Relaxed surfaces of GaAl3 (Pm-3m)

Miller indices refer to the conventional cell with roughly a = 4.0 Å. A slab's termination, or an adsorbate's site, needn't be the most stable one. Unless it was free, the lattice is the bulk crystal's, which may come from another functional.

A (111) slab (21 Al and 7 Ga atoms), relaxed in r2SCAN:
28
Lattice="5.6677 0 0 2.8338 4.9083 0 0 0 27.8229" pbc="T T F"
Ga 0 0 6.983
Al 2.834 0 6.993
Al 1.417 2.454 6.993
Al 4.251 2.454 6.993
Al 1.414 0.816 9.304
Al 4.254 0.816 9.304
Al 2.834 3.276 9.304
Ga 5.668 3.272 9.342
Ga 2.834 1.636 11.612
Al 5.668 1.631 11.602
Al 4.246 4.093 11.602
Al 7.089 4.093 11.602
Ga 0 0 13.911
Al 2.834 0 13.911
Al 1.417 2.454 13.911
Al 4.251 2.454 13.911
Al 1.412 0.815 16.221
Al 4.255 0.815 16.221
Al 2.834 3.277 16.221
Ga 5.668 3.272 16.211
Ga 2.834 1.636 18.481
Al 5.668 1.633 18.519
Al 4.248 4.092 18.519
Al 7.088 4.092 18.519
Ga 0 0 20.84
Al 2.834 0 20.83
Al 1.417 2.454 20.83
Al 4.25 2.454 20.83

A (311) slab (27 Al and 9 Ga atoms), relaxed in r2SCAN:
36
Lattice="5.6677 0 0 2.8338 9.3988 0 0 0 23.6068" pbc="T T F"
Al 1.426 4.675 6.949
Al 4.237 4.673 6.947
Ga 2.843 9.38 6.915
Al 5.668 9.351 6.98
Al 1.425 2.122 8.031
Al 4.254 2.118 8.032
Ga 5.67 6.799 8.038
Al 2.836 6.855 8.045
Al 5.666 4.244 9.37
Ga 2.833 4.29 9.387
Al 4.243 8.975 9.372
Al 7.094 8.976 9.373
Al 4.252 6.414 10.545
Al 7.082 6.41 10.541
Al 2.833 1.732 10.551
Ga 5.664 1.712 10.568
Al 1.417 3.845 11.803
Al 4.251 3.845 11.803
Al 2.834 8.544 11.803
Ga 5.668 8.544 11.803
Ga 2.837 5.978 13.039
Al 1.42 1.28 13.066
Al 4.25 1.276 13.062
Al 5.669 5.958 13.056
Al 2.835 3.446 14.236
Ga 5.669 3.399 14.219
Al 4.241 8.113 14.234
Al 7.092 8.114 14.235
Al 5.665 0.835 15.561
Ga 2.832 0.891 15.569
Al 4.248 5.572 15.574
Al 7.076 5.568 15.576
Al 5.667 7.738 16.627
Al 1.408 3.015 16.658
Al 4.264 3.017 16.66
Ga 2.825 7.709 16.692

A (100) slab (12 Al and 4 Ga atoms), relaxed in r2SCAN with the first 8 atoms held:
16
Lattice="4.0076 0 0 0 4.0076 0 0 0 27.9668" pbc="T T F"
Al 2.004 0 10.978
Al 0 2.004 10.978
Ga 0 0 12.981
Al 2.004 2.004 12.981
Al 2.004 0 14.985
Al 0 2.004 14.985
Ga 0 0 16.989
Al 2.004 2.004 16.989
Al 2.004 0 6.918
Al 0 2.004 6.918
Ga 0 0 8.97
Al 2.004 2.004 8.953
Al 2.004 0 19.015
Al 0 2.004 19.015
Al 2.004 2.004 20.999
Ga 0 0 21.058

A (211) slab (42 Al and 14 Ga atoms), relaxed in r2SCAN:
56
Lattice="5.6677 0 0 0 13.8829 0 0 0 25.3928" pbc="T T F"
Al 1.424 0.035 7.061
Al 4.244 0.035 7.061
Ga 0 2.29 7.833
Ga 0 9.291 7.764
Al 2.834 9.26 7.823
Al 2.834 2.315 7.851
Al 1.41 4.604 8.54
Al 4.258 4.604 8.54
Al 1.42 11.554 8.508
Al 4.248 11.554 8.508
Ga 2.834 6.907 9.205
Al 0 6.95 9.22
Ga 2.834 0.007 9.512
Al 0 13.846 9.503
Al 1.407 9.256 10.229
Al 4.26 9.256 10.229
Al 1.411 2.303 10.277
Al 4.257 2.303 10.277
Ga 0 4.639 11.026
Al 2.834 4.633 11.001
Ga 0 11.553 11.103
Al 2.834 11.559 11.064
Al 1.422 6.947 11.769
Al 4.246 6.947 11.769
Al 1.421 13.861 11.94
Al 4.247 13.861 11.94
Al 0 2.314 12.696
Ga 2.834 2.314 12.696
Al 0 9.255 12.696
Ga 2.834 9.255 12.696
Al 1.421 4.649 13.453
Al 4.247 4.649 13.453
Al 1.422 11.564 13.624
Al 4.246 11.564 13.624
Ga 0 6.958 14.29
Al 2.834 6.951 14.329
Ga 0 13.871 14.367
Al 2.834 13.878 14.391
Al 1.411 2.325 15.116
Al 4.257 2.325 15.116
Al 1.407 9.255 15.163
Al 4.26 9.255 15.163
Ga 2.834 4.62 15.881
Al 0 4.665 15.89
Al 0 11.56 16.172
Ga 2.834 11.603 16.188
Al 1.41 0.024 16.853
Al 4.258 0.024 16.853
Al 1.42 6.957 16.885
Al 4.248 6.957 16.885
Al 2.834 2.313 17.542
Ga 0 2.338 17.56
Ga 0 9.219 17.629
Al 2.834 9.251 17.57
Al 1.424 4.592 18.332
Al 4.244 4.592 18.332

A (310) slab (54 Al and 18 Ga atoms), relaxed in r2SCAN:
72
Lattice="8.0153 0 0 0 12.6733 0 0 0 25.346" pbc="T T F"
Ga 0 12.5 7.034
Al 0 6.195 7.095
Al 1.881 4.316 7.654
Al 6.134 4.316 7.654
Al 1.886 10.642 7.681
Al 6.13 10.642 7.681
Al 0 2.309 8.121
Al 4.008 2.538 8.088
Ga 0 8.694 8.105
Ga 4.008 8.854 8.098
Al 2.134 0.554 8.723
Al 5.882 0.554 8.723
Al 2.11 6.929 8.78
Al 5.906 6.929 8.78
Ga 4.008 5.012 9.407
Al 4.008 11.309 9.399
Ga 0 5.051 9.6
Al 0 11.421 9.581
Al 1.982 3.091 10.123
Al 6.033 3.091 10.123
Al 1.978 9.448 10.139
Al 6.038 9.448 10.139
Al 0 7.553 10.717
Ga 0 1.219 10.752
Ga 4.008 1.27 10.751
Al 4.008 7.621 10.751
Al 2.009 5.701 11.389
Al 6.006 5.701 11.389
Al 2.021 12.041 11.395
Al 5.994 12.041 11.395
Al 0 3.799 12.041
Al 4.008 3.821 11.992
Ga 0 10.142 12.049
Ga 4.008 10.154 12.014
Al 2.004 1.901 12.673
Al 6.011 1.901 12.673
Al 2.004 8.238 12.673
Al 6.011 8.238 12.673
Al 4.008 0.003 13.305
Ga 0 6.321 13.332
Ga 4.008 6.333 13.297
Al 0 12.655 13.354
Al 1.987 4.434 13.951
Al 6.029 4.434 13.951
Al 1.999 10.774 13.957
Al 6.016 10.774 13.957
Ga 0 2.532 14.595
Ga 4.008 2.583 14.594
Al 0 8.854 14.595
Al 4.008 8.922 14.629
Al 2.025 0.711 15.222
Al 5.99 0.711 15.222
Al 2.03 7.028 15.207
Al 5.985 7.028 15.207
Ga 4.008 11.424 15.746
Al 4.008 5.054 15.765
Al 0 5.166 15.947
Ga 0 11.464 15.939
Al 1.874 3.248 16.623
Al 6.141 3.248 16.623
Al 1.898 9.547 16.566
Al 6.117 9.547 16.566
Al 4.008 1.493 17.224
Ga 0 7.621 17.248
Ga 4.008 7.781 17.241
Al 0 1.264 17.258
Al 2.122 5.833 17.665
Al 5.893 5.833 17.665
Al 2.126 12.159 17.691
Al 5.889 12.159 17.691
Ga 4.008 3.975 18.312
Al 4.008 10.28 18.251

A (211) slab (21 Al and 7 Ga atoms), relaxed in r2SCAN with the first 12 atoms held:
28
Lattice="5.6677 0 0 0 6.9415 0 0 0 24.5748" pbc="T T F"
Al 1.417 2.314 10.242
Al 4.251 2.314 10.242
Ga 0 4.628 11.06
Al 2.834 4.628 11.06
Al 1.417 0 11.878
Al 4.251 0 11.878
Al 0 2.314 12.696
Ga 2.834 2.314 12.696
Al 1.417 4.628 13.514
Al 4.251 4.628 13.514
Ga 0 0 14.333
Al 2.834 0 14.333
Al 1.419 0.013 7.041
Al 4.248 0.013 7.041
Ga 0 2.291 7.775
Al 2.834 2.295 7.797
Al 1.426 4.599 8.48
Al 4.242 4.599 8.48
Ga 2.834 0.003 9.479
Al 0 6.918 9.464
Al 1.411 2.339 15.112
Al 4.256 2.339 15.112
Al 0 4.645 16.087
Ga 2.834 4.665 16.131
Al 1.411 0.027 16.784
Al 4.257 0.027 16.784
Al 2.834 2.306 17.506
Ga 0 2.295 17.553

A (221) slab (48 Al and 16 Ga atoms), relaxed in r2SCAN:
64
Lattice="5.6677 0 0 0 17.003 0 0 0 24.6271" pbc="T T F"
Al 1.413 1.202 7.032
Al 4.255 1.202 7.032
Ga 0 7.442 7.596
Al 2.834 7.413 7.63
Ga 2.834 15.897 7.626
Al 0 15.93 7.697
Al 1.404 5.142 8.264
Al 4.263 5.142 8.264
Al 1.42 13.656 8.33
Al 4.247 13.656 8.33
Al 0 2.828 8.845
Ga 2.834 2.851 8.844
Ga 0 11.382 8.966
Al 2.834 11.385 8.994
Al 1.417 9.023 9.44
Al 4.251 9.023 9.44
Al 1.428 0.469 9.688
Al 4.239 0.469 9.688
Al 0 6.631 10.249
Ga 2.834 6.617 10.26
Al 2.834 15.142 10.344
Ga 0 15.163 10.377
Al 1.416 4.271 10.946
Al 4.252 4.271 10.946
Al 1.41 12.796 11.009
Al 4.258 12.796 11.009
Ga 0 1.932 11.597
Al 2.834 1.919 11.634
Al 0 10.387 11.583
Ga 2.834 10.392 11.618
Al 1.419 8.025 12.195
Al 4.249 8.025 12.195
Al 1.419 16.535 12.432
Al 4.249 16.535 12.432
Ga 0 5.625 13.03
Al 2.834 5.637 12.993
Al 0 14.173 13.044
Ga 2.834 14.168 13.009
Al 1.41 11.763 13.618
Al 4.258 11.763 13.618
Al 1.416 3.286 13.681
Al 4.252 3.286 13.681
Ga 0 9.397 14.25
Al 2.834 9.418 14.283
Al 0 0.926 14.378
Ga 2.834 0.94 14.367
Al 1.428 7.088 14.939
Al 4.239 7.088 14.939
Al 1.417 15.537 15.187
Al 4.251 15.537 15.187
Al 2.834 13.175 15.633
Ga 0 13.178 15.661
Al 0 4.729 15.782
Ga 2.834 4.705 15.783
Al 1.42 10.904 16.297
Al 4.247 10.904 16.297
Al 1.404 2.415 16.363
Al 4.263 2.415 16.363
Al 0 8.63 16.93
Ga 0 0.115 17.031
Al 2.834 0.144 16.997
Ga 2.834 8.663 17.001
Al 1.413 6.355 17.595
Al 4.255 6.355 17.595

A (210) slab (42 Al and 14 Ga atoms), relaxed in r2SCAN:
56
Lattice="8.0153 0 0 0 8.9614 0 0 0 26.4859" pbc="T T F"
Al 1.964 4.328 7.118
Ga 0.008 8.818 7.12
Al 0.079 2.493 7.878
Al 3.926 2.603 7.91
Al 1.906 6.99 7.868
Al 6.112 7.097 7.952
Al 5.937 0.845 8.637
Ga 4.084 5.311 8.628
Al 2.075 0.734 8.695
Ga 7.946 5.244 8.727
Al 6.01 3.537 9.54
Al 4.011 7.99 9.498
Al 1.991 3.506 9.744
Al 0.018 8.036 9.74
Al 2.022 6.216 10.517
Ga 4.017 1.781 10.589
Ga 7.998 1.766 10.558
Al 6.008 6.244 10.58
Al 5.998 0.015 11.407
Al 4.01 4.477 11.42
Al 2.029 8.96 11.437
Al 8.008 4.476 11.451
Al 6.025 2.716 12.31
Ga 3.999 7.194 12.274
Al 1.992 2.687 12.395
Ga 0.009 7.165 12.363
Al 0.003 0.888 13.235
Al 2.003 5.379 13.232
Al 4.011 0.905 13.251
Al 6.011 5.375 13.254
Ga 4.017 3.589 14.123
Al 6 8.067 14.091
Ga 8.007 3.559 14.211
Al 2.018 8.037 14.176
Al 6.036 1.793 15.049
Al 4 6.277 15.035
Al 1.99 1.777 15.079
Al 0.002 6.277 15.066
Ga 0.009 0.011 15.897
Ga 3.99 0.027 15.928
Al 2.001 4.51 15.906
Al 6.03 4.538 15.968
Al 4.026 2.718 16.746
Al 5.999 7.248 16.742
Al 2.003 7.217 16.946
Al 0.004 2.764 16.988
Al 1.929 0.947 17.849
Al 6.082 1.059 17.791
Ga 3.938 5.51 17.759
Ga 0.076 5.443 17.858
Al 2.104 3.656 18.534
Al 5.914 3.763 18.618
Al 7.933 8.15 18.576
Al 4.087 8.261 18.607
Ga 4.016 1.935 19.366
Al 5.972 6.426 19.368

A (310) slab (27 Al and 9 Ga atoms), relaxed in r2SCAN with the first 16 atoms held:
36
Lattice="4.0076 0 0 0 12.6733 0 0 0 24.7123" pbc="T T F"
Al 2.004 3.168 10.138
Al 2.004 9.505 10.138
Ga 0 1.267 10.772
Al 0 7.604 10.772
Al 2.004 5.703 11.406
Al 2.004 12.04 11.406
Al 0 3.802 12.039
Ga 0 10.139 12.039
Al 2.004 1.901 12.673
Al 2.004 8.238 12.673
Al 0 0 13.307
Ga 0 6.337 13.307
Al 2.004 4.436 13.94
Al 2.004 10.772 13.94
Ga 0 2.535 14.574
Al 0 8.871 14.574
Al 0 6.243 7.11
Ga 0 12.57 7.084
Al 2.004 4.416 7.558
Al 2.004 10.764 7.605
Al 0 2.494 8.092
Ga 0 8.831 8.088
Al 2.004 0.633 8.857
Al 2.004 6.996 8.887
Al 0 11.381 9.528
Ga 0 5.044 9.554
Al 2.004 0.683 15.198
Al 2.004 7.017 15.177
Al 0 5.083 15.841
Ga 0 11.404 15.805
Al 2.004 3.223 16.635
Al 2.004 9.511 16.59
Al 0 1.281 17.178
Ga 0 7.628 17.178
Al 2.004 5.821 17.602
Al 2.004 12.078 17.615

A (221) slab (24 Al and 8 Ga atoms), relaxed in r2SCAN with the first 12 atoms held:
32
Lattice="5.6677 0 0 2.8338 8.5015 0 0 0 23.9591" pbc="T T F"
Ga 2.834 6.612 10.31
Al 5.668 6.612 10.31
Al 1.417 4.251 10.978
Al 4.251 4.251 10.978
Al 2.834 1.889 11.646
Ga 5.668 1.889 11.646
Al 4.251 8.029 12.314
Al 7.085 8.029 12.314
Al 2.834 5.668 12.981
Ga 5.668 5.668 12.981
Al 1.417 3.306 13.649
Al 4.251 3.306 13.649
Al 1.415 1.237 7.003
Al 4.253 1.237 7.003
Al 2.834 7.433 7.646
Ga 5.668 7.417 7.586
Al 4.26 5.157 8.301
Al 7.075 5.157 8.301
Ga 2.834 2.842 8.867
Al 5.668 2.826 8.86
Al 1.427 0.46 9.643
Al 4.241 0.46 9.643
Ga 2.834 0.948 14.301
Al 5.668 0.952 14.329
Al 4.247 7.087 15.091
Al 7.088 7.087 15.091
Ga 2.834 4.775 15.678
Al 5.668 4.762 15.654
Al 1.412 2.491 16.325
Al 4.256 2.491 16.325
Al 2.834 0.194 16.925
Ga 5.668 0.183 16.969

A (320) slab (60 Al and 20 Ga atoms), relaxed in r2SCAN:
80
Lattice="8.0153 0 0 0 14.4498 0 0 0 25.0552" pbc="T T F"
Al 1.983 1.094 7.077
Al 0.017 8.365 7.154
Al 2.009 3.809 7.571
Al 5.998 3.929 7.623
Ga 0.006 11.042 7.597
Ga 4.002 11.136 7.61
Al 1.9 6.571 8.01
Al 0.087 13.787 7.977
Al 3.908 13.819 8.047
Al 6.116 6.633 8.057
Ga 4.08 2.199 8.505
Ga 7.953 2.207 8.541
Al 2.104 9.428 8.589
Al 5.918 9.46 8.569
Al 3.985 5.005 9.145
Al 6.017 12.23 9.122
Al 0.013 4.948 9.194
Al 1.996 12.15 9.191
Al 6.013 0.531 9.541
Ga 4.013 7.721 9.543
Al 2 0.523 9.795
Ga 0.001 7.779 9.843
Al 2.02 3.296 10.285
Al 5.99 3.339 10.322
Al 8.004 10.525 10.285
Al 4.026 10.589 10.341
Al 2.008 6.109 10.84
Ga 8.008 13.335 10.818
Al 6.005 6.12 10.863
Ga 4.018 13.369 10.865
Al 4.009 1.664 11.38
Al 8.012 1.659 11.364
Al 2.005 8.896 11.387
Al 6.013 8.896 11.394
Ga 4.011 4.438 11.963
Ga 0.003 4.46 11.952
Al 1.996 11.704 11.969
Al 6.022 11.697 11.966
Al 6.012 0.015 12.442
Al 4.008 7.244 12.447
Al 0 7.206 12.608
Al 2.005 14.435 12.613
Al 6.004 2.746 13.086
Al 2.014 2.753 13.089
Ga 0.003 10.012 13.092
Ga 4.01 9.99 13.103
Al 2.006 5.554 13.661
Al 6.013 5.554 13.668
Al 0.001 12.786 13.675
Al 4.004 12.791 13.691
Ga 0.011 1.081 14.19
Ga 4 1.115 14.237
Al 1.997 8.33 14.193
Al 6.016 8.34 14.215
Al 0.019 3.861 14.714
Al 1.982 11.111 14.733
Al 3.996 3.925 14.77
Al 6.028 11.154 14.77
Ga 4.008 6.671 15.213
Al 6.008 13.927 15.26
Ga 0.006 6.729 15.512
Al 2.006 13.919 15.514
Al 2.009 2.219 15.934
Al 6.003 2.3 15.864
Al 7.993 9.445 15.91
Al 4.021 9.502 15.862
Al 1.91 4.99 16.486
Al 6.111 5.022 16.466
Ga 3.945 12.243 16.515
Ga 0.073 12.25 16.551
Al 7.915 0.631 17.008
Al 2.109 7.816 16.999
Al 5.908 7.879 17.045
Al 4.095 0.663 17.078
Ga 8.009 3.314 17.445
Al 1.99 10.52 17.433
Ga 4.014 3.408 17.458
Al 6.017 10.641 17.484
Al 4.025 6.085 17.902
Al 5.99 13.356 17.979

A (110) slab (36 Al and 12 Ga atoms), relaxed in r2SCAN:
48
Lattice="5.6677 0 0 0 8.0153 0 0 0 30.943" pbc="T T F"
Ga 0 0 6.99
Al 2.834 0 7.041
Al 1.405 1.979 8.346
Al 4.263 1.979 8.346
Al 1.405 6.037 8.346
Al 4.263 6.037 8.346
Ga 2.834 4.008 9.521
Al 0 4.008 9.583
Al 0 0 9.811
Ga 2.834 0 9.823
Al 1.418 2.037 11.169
Al 4.25 2.037 11.169
Al 1.418 5.978 11.169
Al 4.25 5.978 11.169
Ga 0 0 12.628
Al 2.834 0 12.629
Ga 0 4.008 12.595
Al 2.834 4.008 12.566
Al 1.421 2.013 14.044
Al 4.247 2.013 14.044
Al 1.421 6.002 14.044
Al 4.247 6.002 14.044
Al 0 0 15.46
Ga 2.834 0 15.465
Al 0 4.008 15.483
Ga 2.834 4.008 15.478
Al 1.421 1.994 16.899
Al 4.247 1.994 16.899
Al 1.421 6.021 16.899
Al 4.247 6.021 16.899
Ga 0 0 18.348
Ga 0 4.008 18.315
Al 2.834 4.008 18.314
Al 2.834 0 18.377
Al 1.418 1.971 19.774
Al 4.25 1.971 19.774
Al 1.418 6.045 19.774
Al 4.25 6.045 19.774
Al 0 4.008 21.132
Ga 2.834 4.008 21.12
Al 0 0 21.36
Ga 2.834 0 21.422
Al 1.405 2.029 22.597
Al 4.263 2.029 22.597
Al 1.405 5.986 22.597
Al 4.263 5.986 22.597
Al 2.834 4.008 23.902
Ga 0 4.008 23.953

A (210) slab (21 Al and 7 Ga atoms), relaxed in r2SCAN with the first 12 atoms held:
28
Lattice="4.0076 0 0 0 8.9614 0 0 0 25.5898" pbc="T T F"
Al 2.004 0 10.555
Al 0 4.481 10.555
Al 2.004 2.688 11.451
Ga 0 7.169 11.451
Al 0 0.896 12.347
Al 2.004 5.377 12.347
Ga 0 3.585 13.243
Al 2.004 8.065 13.243
Al 2.004 1.792 14.139
Al 0 6.273 14.139
Ga 0 0 15.035
Al 2.004 4.481 15.035
Al 0 2.551 7.095
Al 2.004 7.021 7.066
Al 2.004 0.751 7.662
Ga 0 5.261 7.678
Al 0 8.03 8.725
Al 2.004 3.551 8.752
Ga 0 1.729 9.673
Al 2.004 6.217 9.656
Al 0 2.757 15.96
Al 2.004 7.257 15.958
Ga 0 5.428 16.825
Al 2.004 0.983 16.866
Al 2.004 3.676 17.898
Al 0 8.188 17.904
Ga 0 1.914 18.549
Al 2.004 6.367 18.551

A (110) slab (18 Al and 6 Ga atoms), relaxed in r2SCAN with the first 12 atoms held:
24
Lattice="4.0076 0 0 0 5.6677 0 0 0 29.5261" pbc="T T F"
Al 2.004 1.417 11.221
Al 2.004 4.251 11.221
Ga 0 0 12.638
Al 0 2.834 12.638
Al 2.004 1.417 14.055
Al 2.004 4.251 14.055
Al 0 0 15.472
Ga 0 2.834 15.472
Al 2.004 1.417 16.888
Al 2.004 4.251 16.888
Ga 0 0 18.305
Al 0 2.834 18.305
Ga 0 0 7.027
Al 0 2.834 7.062
Al 2.004 1.406 8.331
Al 2.004 4.261 8.331
Al 0 0 9.799
Ga 0 2.834 9.838
Al 2.004 1.421 19.726
Al 2.004 4.247 19.726
Al 0 0 21.206
Ga 0 2.834 21.226
Al 2.004 1.413 22.52
Al 2.004 4.255 22.52

A (320) slab (30 Al and 10 Ga atoms), relaxed in r2SCAN with the first 16 atoms held:
40
Lattice="4.0076 0 0 0 14.4498 0 0 0 24.4995" pbc="T T F"
Al 2.004 3.335 10.305
Al 0 10.559 10.305
Al 2.004 6.113 10.86
Ga 0 13.338 10.86
Al 0 1.667 11.416
Al 2.004 8.892 11.416
Ga 0 4.446 11.972
Al 2.004 11.671 11.972
Al 2.004 0 12.528
Al 0 7.225 12.528
Al 2.004 2.779 13.083
Ga 0 10.004 13.083
Al 2.004 5.558 13.639
Al 0 12.783 13.639
Ga 0 1.112 14.195
Al 2.004 8.336 14.195
Al 2.004 1.174 7.049
Al 0 8.388 7.066
Al 2.004 3.861 7.559
Ga 0 11.067 7.573
Al 2.004 6.652 7.874
Al 0 13.856 7.881
Ga 0 2.23 8.679
Al 2.004 9.461 8.66
Al 0 5.021 9.104
Al 2.004 12.205 9.109
Al 2.004 0.492 9.721
Ga 0 7.751 9.741
Al 0 3.933 14.788
Al 2.004 11.173 14.766
Ga 0 6.659 15.356
Al 2.004 13.903 15.392
Al 0 9.43 15.835
Al 2.004 2.258 15.867
Al 2.004 5.012 16.615
Ga 0 12.25 16.624
Al 0 0.636 16.926
Al 2.004 7.781 16.928
Al 2.004 10.483 17.396
Ga 0 3.319 17.454
